Relaxed point defects in HfTiC2 (R-3m)

Each is one defect in a periodic cell, named by the atoms that it adds and removes. Nearby atoms may have rearranged, and its site needn't be the most stable one. Unless it was free, the lattice is the bulk crystal's, which may come from another functional.

One C vacancy (C29Hf15Ti15), relaxed in r2SCAN:
59
Lattice="-3.1819 -7.3482 5.1711 -7.9547 0.9185 5.1711 -7.9547 -0.9185 -5.1711" pbc="T T T"
Hf -7.957 -0.921 -5.146
Ti -9.65 -1.901 -2.65
Ti -6.261 -1.899 -2.649
C -11.122 -0.923 -1.353
C -4.788 -0.915 -1.358
C -9.537 -3.655 -1.346
Hf -9.542 -5.515 -0.02
Hf -4.789 -2.759 -0.008
Hf -11.12 -2.749 -0.022
Hf -7.955 -2.806 0.051
C -7.953 -4.564 1.332
C -9.545 -1.837 1.344
C -6.365 -1.827 1.344
C -12.723 -7.357 1.379
C -9.551 -7.351 1.377
C -14.318 -4.595 1.352
C -11.14 -4.613 1.364
C -4.77 -4.588 1.356
C -15.91 -1.824 1.384
C -12.747 -1.83 1.366
C -3.164 -1.828 1.365
Ti -11.131 -6.306 2.528
Ti -14.283 -6.427 2.59
Ti -7.992 -6.448 2.6
Ti -15.904 -3.654 2.582
Ti -12.73 -3.674 2.58
Ti -9.541 -3.659 2.597
Ti -6.359 -3.689 2.59
Ti -3.195 -3.703 2.573
Ti -11.124 -0.927 2.597
Ti -7.95 -0.906 2.584
Ti -4.788 -0.92 2.592
C -15.914 -5.515 3.823
C -12.724 -5.519 3.813
C -9.554 -5.529 3.808
C -6.36 -5.514 3.814
C -3.178 -5.509 3.812
C -7.96 -2.762 3.82
C -4.782 -2.756 3.816
C -14.316 -2.747 3.818
C -11.127 -2.748 3.811
C -9.55 0.005 3.818
C -6.361 -0.003 3.817
Hf -6.361 -1.844 5.149
Hf -15.911 -7.341 5.151
Hf -12.769 -7.321 5.229
Hf -9.502 -7.319 5.233
Hf -6.361 -7.343 5.158
Hf -14.322 -4.596 5.175
Hf -11.139 -4.6 5.174
Hf -7.947 -4.581 5.182
Hf -4.778 -4.586 5.157
Hf -9.547 -1.849 5.153
C -14.295 -6.443 6.5
C -11.137 -6.443 6.513
C -7.977 -6.442 6.503
C -9.547 -3.675 6.526
Ti -12.738 -5.509 7.774
Ti -9.54 -5.493 7.771
